Relaxed structures from a DFT study of the Σ3 (110) twist grain boundary in bcc Ta

They can include metastable forms and reference structures, such as a clean host or a free molecule. Learned potentials proposed many of the starting structures, and made any amorphous part.

One form of the boundary (Ta33), relaxed in r2SCAN:
{"group": "P-1", "cell": {"a": 2.862, "b": 8.095, "c": 26.082, "alpha": 98.92, "beta": 90.0, "gamma": 90.0}, "sites": [["Ta", "1f", 0.5, 0, 0.5], ["Ta", "2i", 0.0001, 0.2709, 0.0448], ["Ta", "2i", 0.0002, 0.183, 0.8637], ["Ta", "2i", 0.0003, 0.6389, 0.7762], ["Ta", "2i", 0.167, 0.7873, 0.4096], ["Ta", "2i", 0.1673, 0.8783, 0.5905], ["Ta", "2i", 0.1707, 0.3331, 0.4999], ["Ta", "2i", 0.2099, 0.2421, 0.3173], ["Ta", "2i", 0.2108, 0.4258, 0.6825], ["Ta", "2i", 0.2913, 0.6968, 0.2279], ["Ta", "2i", 0.2918, 0.9706, 0.7722], ["Ta", "2i", 0.3303, 0.0621, 0.9543], ["Ta", "2i", 0.3307, 0.6049, 0.0458], ["Ta", "2i", 0.3321, 0.1495, 0.1356], ["Ta", "2i", 0.3321, 0.5161, 0.8645], ["Ta", "2i", 0.4996, 0.9101, 0.3213], ["Ta", "2i", 0.4997, 0.4543, 0.4092]]}

The cleaved cell (Ta6), relaxed in r2SCAN:
6
Lattice="2.6984 0.954 0 0 2.8621 0 0 0 27.0212" pbc="T T F"
Ta 1.352 1.91 7.767
Ta 0.003 0.002 9.996
Ta 1.352 1.91 12.338
Ta 0.003 0.002 14.683
Ta 1.352 1.91 17.025
Ta 0.003 0.002 19.254
